Relaxed structures: P63/mmc Co(0001) on P6/mmm VB2(10-12)

10 cells of Co(0001) on 3 of VB2(10-12), with [5-4-10] along [4-2-2-3]; the film is strained by +2.8% and −1.1% in the plane and −1.0% along its normal. The learned potential PET-MAD placed the film on the substrate, for up to three pairs of terminations. DFT then relaxed up to 6 Å on each side of the interface, with the rest of the substrate held and the rest of the film rigid, and the same atoms of each slab alone.

The interface (B48Co60V24), relaxed in r2SCAN+rVV10:
132
Lattice="2.9856 5.9825 0 -5.9712 5.9825 0 0 0 34.56" pbc="T T F"
B -2.985 3.698 6.657
B 0 3.698 6.657
B -2.985 9.681 6.657
B -4.478 4.518 6.877
B -1.492 4.518 6.877
B 1.493 4.518 6.877
V -1.494 2.404 7.461
V -4.479 8.386 7.461
V -1.494 8.386 7.461
B -4.479 6.064 7.625
B -1.493 6.064 7.625
B 1.493 6.064 7.625
B 0 0.807 8.092
B -2.986 6.79 8.092
B 0 6.79 8.092
V -2.985 4.554 8.695
V 0 4.554 8.695
V -2.985 10.537 8.695
B 0 2.274 9.094
B -2.986 8.256 9.094
B 0 8.256 9.094
B -1.493 3.039 9.528
B 1.493 3.039 9.528
B -1.493 9.022 9.528
V -4.478 6.769 9.95
V -1.493 6.769 9.95
V 1.493 6.769 9.95
B -4.479 4.54 10.383
B -1.493 4.54 10.383
B 1.492 4.54 10.383
B -2.986 5.282 10.81
B 0 5.282 10.81
B -2.986 11.265 10.81
V -2.986 3.025 11.241
V 0 3.025 11.241
V -2.986 9.008 11.241
B -0.006 0.787 11.682
B -2.993 6.771 11.678
B -0.005 6.771 11.679
B -1.498 1.529 12.111
B -4.489 7.513 12.11
B -1.501 7.515 12.107
V -4.488 5.266 12.531
V -1.501 5.256 12.527
V 1.488 5.261 12.536
B -1.505 3.018 12.982
B 1.482 3.02 12.987
B -1.507 9.009 12.978
B -3.004 3.757 13.418
B -0.013 3.752 13.422
B -3.001 9.747 13.424
V -0.017 1.533 13.839
V -3.004 7.524 13.819
V -0.013 7.523 13.828
B -3.006 5.259 14.249
B -0.018 5.249 14.26
B -3.008 11.237 14.286
B -4.495 6.019 14.721
B -1.507 6.018 14.662
B 1.461 6.02 14.707
V -1.516 3.748 15.103
V 1.45 3.751 15.11
V -1.505 9.752 15.104
B -1.514 7.552 15.568
B -1.538 1.558 15.665
B -4.499 7.532 15.701
B -3.003 8.298 16.044
B -0.034 2.288 16.133
B -0.038 8.327 16.125
V -2.95 6.021 16.245
V -0.054 6.038 16.268
V 2.938 6.013 16.301
Co -0.421 3.69 17.629
Co -2.835 3.971 17.649
Co -1.645 8.129 17.597
Co -4.038 8.905 17.782
Co 0.789 7.622 18.008
Co -2.132 10.563 18.004
Co 1.386 5.207 18.076
Co 0.119 1.359 18.192
Co -1.254 5.814 18.236
Co -3.642 6.547 18.296
Co -0.468 8.748 19.825
Co 0.729 3.937 19.939
Co -2.85 9.331 19.886
Co -1.044 2.209 20.017
Co -1.638 4.469 20.001
Co -3.954 5.112 20.028
Co 2.634 5.781 20.003
Co 0.227 6.369 19.998
Co -2.164 7.029 20.04
Co -4.584 7.614 20.135
Co 0.006 1.13 22.017
Co -0.536 3.528 22.037
Co -2.952 4.103 22.026
Co 1.222 5.317 21.97
Co -1.178 5.896 21.988
Co -3.559 6.505 22.014
Co 0.608 7.718 21.977
Co -1.748 8.327 22.014
Co -4.122 8.941 22.032
Co -2.364 10.695 21.984
Co -0.996 2.164 23.975
Co 0.796 3.958 23.975
Co -1.593 4.557 23.975
Co -3.981 5.155 23.975
Co 2.587 5.753 23.975
Co 0.199 6.351 23.975
Co -2.19 6.95 23.975
Co -4.578 7.548 23.975
Co -0.398 8.744 23.975
Co -2.787 9.343 23.975
Co 0 1.167 25.957
Co -0.597 3.56 25.957
Co -2.986 4.158 25.957
Co 1.194 5.354 25.957
Co -1.195 5.953 25.957
Co -3.583 6.551 25.957
Co 0.597 7.747 25.957
Co -1.792 8.346 25.957
Co -4.18 8.944 25.957
Co -2.389 10.739 25.957
Co -0.996 2.164 27.939
Co 0.796 3.958 27.939
Co -1.593 4.557 27.939
Co -3.981 5.155 27.939
Co 2.587 5.753 27.939
Co 0.199 6.351 27.939
Co -2.19 6.95 27.939
Co -4.578 7.548 27.939
Co -0.398 8.744 27.939
Co -2.787 9.343 27.939

The strained slab of P63/mmc Co(0001) alone (Co60), relaxed in r2SCAN+rVV10:
60
Lattice="2.9856 5.9825 0 -5.9712 5.9825 0 0 0 23.04" pbc="T T F"
Co -0.001 1.171 6.602
Co -0.598 3.564 6.602
Co -2.986 4.162 6.602
Co 1.194 5.359 6.602
Co -1.195 5.957 6.602
Co -3.583 6.555 6.602
Co 0.596 7.752 6.602
Co -1.792 8.35 6.602
Co -4.18 8.948 6.602
Co -2.389 10.743 6.602
Co -1.024 2.2 8.512
Co 0.767 3.995 8.512
Co -1.621 4.593 8.512
Co -4.01 5.191 8.512
Co 2.559 5.789 8.512
Co 0.17 6.388 8.512
Co -2.218 6.986 8.512
Co -4.607 7.584 8.512
Co -0.427 8.781 8.512
Co -2.815 9.379 8.512
Co 0.023 1.148 10.558
Co -0.574 3.542 10.558
Co -2.963 4.14 10.558
Co 1.217 5.336 10.558
Co -1.171 5.934 10.558
Co -3.56 6.533 10.558
Co 0.62 7.729 10.558
Co -1.769 8.328 10.558
Co -4.157 8.926 10.558
Co -2.366 10.72 10.558
Co -1.001 2.18 12.511
Co 0.791 3.975 12.511
Co -1.598 4.573 12.511
Co -3.986 5.171 12.511
Co 2.582 5.769 12.511
Co 0.194 6.368 12.511
Co -2.195 6.966 12.511
Co -4.583 7.564 12.511
Co -0.404 8.761 12.511
Co -2.792 9.359 12.511
Co -0.005 1.183 14.493
Co -0.603 3.576 14.493
Co -2.991 4.174 14.493
Co 1.189 5.371 14.493
Co -1.2 5.969 14.493
Co -3.588 6.567 14.493
Co 0.592 7.764 14.493
Co -1.797 8.362 14.493
Co -4.185 8.96 14.493
Co -2.394 10.755 14.493
Co -1.001 2.18 16.475
Co 0.791 3.975 16.475
Co -1.598 4.573 16.475
Co -3.986 5.171 16.475
Co 2.582 5.769 16.475
Co 0.194 6.368 16.475
Co -2.195 6.966 16.475
Co -4.583 7.564 16.475
Co -0.404 8.761 16.475
Co -2.792 9.359 16.475

The interface (B48Co60V24), relaxed in r2SCAN+rVV10:
132
Lattice="2.9856 5.9825 0 -5.9712 5.9825 0 0 0 34.56" pbc="T T F"
V -0.001 0.031 6.79
V -2.987 6.013 6.79
V -0.001 6.013 6.79
B -2.987 3.776 7.072
B -0.001 3.776 7.072
B -2.987 9.759 7.072
B -4.48 4.508 7.25
B -1.495 4.508 7.25
B 1.491 4.508 7.25
V -1.494 2.353 7.986
V -4.479 8.335 7.986
V -1.493 8.335 7.986
B -4.479 6.046 8.308
B -1.494 6.046 8.308
B 1.492 6.046 8.308
B -0.001 0.824 8.756
B -2.987 6.807 8.756
B -0.001 6.807 8.756
V -2.985 4.548 9.258
V 0 4.548 9.258
V -2.985 10.53 9.258
B -0.001 2.311 9.647
B -2.986 8.293 9.647
B -0.001 8.293 9.647
B -1.493 3.057 10.074
B 1.492 3.057 10.074
B -1.493 9.039 10.074
V -4.479 6.779 10.505
V -1.493 6.779 10.505
V 1.492 6.779 10.505
B -4.479 4.539 10.942
B -1.493 4.539 10.942
B 1.492 4.539 10.942
B -2.986 5.271 11.374
B 0 5.271 11.374
B -2.986 11.254 11.374
V -2.986 3.019 11.817
V 0.004 3.023 11.813
V -2.981 9.004 11.815
B 0.002 0.78 12.24
B -2.982 6.762 12.245
B 0.001 6.762 12.244
B -1.494 1.52 12.675
B -4.475 7.502 12.674
B -1.491 7.504 12.678
V -4.475 5.269 13.086
V -1.493 5.272 13.082
V 1.493 5.268 13.086
B -1.491 3.019 13.524
B 1.496 3.018 13.528
B -1.488 9.003 13.538
B -2.979 3.785 13.965
B 0.004 3.785 13.95
B -2.984 9.761 13.956
V 0 1.52 14.385
V -2.978 7.496 14.407
V -0.005 7.487 14.418
B -2.969 5.262 14.918
B 0 5.256 14.908
B -2.987 11.243 14.877
B -4.478 5.954 15.386
B -1.484 5.963 15.45
B 1.501 5.961 15.397
V -1.466 3.726 15.567
V 1.505 3.727 15.597
V -1.498 9.737 15.596
B 1.482 7.485 16.144
B -4.483 7.447 16.164
B -1.506 7.54 16.236
B -0.021 2.354 16.473
B 0.028 8.345 16.471
B -3.011 8.368 16.476
Co -4.462 5.585 17.68
Co 2.069 6.086 17.721
Co 0.268 4.269 17.806
Co -2.085 4.929 17.81
Co -0.294 6.695 17.845
Co -1.466 2.52 17.943
Co -3.213 9.792 17.934
Co -0.909 9.155 18.021
Co -2.614 7.271 18.069
Co -4.91 7.959 18.06
Co -1.016 3.891 19.838
Co -3.387 4.514 19.843
Co 0.825 5.674 19.765
Co -2.754 11.11 19.809
Co -0.419 1.474 19.853
Co 1.379 3.347 19.899
Co -1.552 6.251 19.884
Co -3.988 6.838 19.914
Co 0.167 8.05 19.875
Co -2.238 8.69 19.925
Co 0.928 1.973 21.88
Co -1.453 2.568 21.875
Co 0.314 4.368 21.879
Co -2.074 4.949 21.891
Co -4.463 5.541 21.913
Co 2.109 6.146 21.858
Co -0.262 6.746 21.887
Co -2.653 7.342 21.896
Co -0.854 9.142 21.876
Co -3.251 9.752 21.899
Co -0.433 1.525 23.848
Co 1.358 3.319 23.848
Co -1.03 3.918 23.848
Co -3.419 4.516 23.848
Co 0.761 5.712 23.848
Co -1.627 6.311 23.848
Co -4.016 6.909 23.848
Co 0.164 8.105 23.848
Co -2.224 8.704 23.848
Co -2.821 11.097 23.848
Co 0.96 1.923 25.83
Co -1.428 2.522 25.83
Co 0.363 4.316 25.83
Co -2.025 4.915 25.83
Co -4.414 5.513 25.83
Co 2.155 6.111 25.83
Co -0.234 6.709 25.83
Co -2.622 7.308 25.83
Co -0.831 9.102 25.83
Co -3.22 9.701 25.83
Co -0.433 1.525 27.812
Co 1.358 3.319 27.812
Co -1.03 3.918 27.812
Co -3.419 4.516 27.812
Co 0.761 5.712 27.812
Co -1.627 6.311 27.812
Co -4.016 6.909 27.812
Co 0.164 8.105 27.812
Co -2.224 8.704 27.812
Co -2.821 11.097 27.812
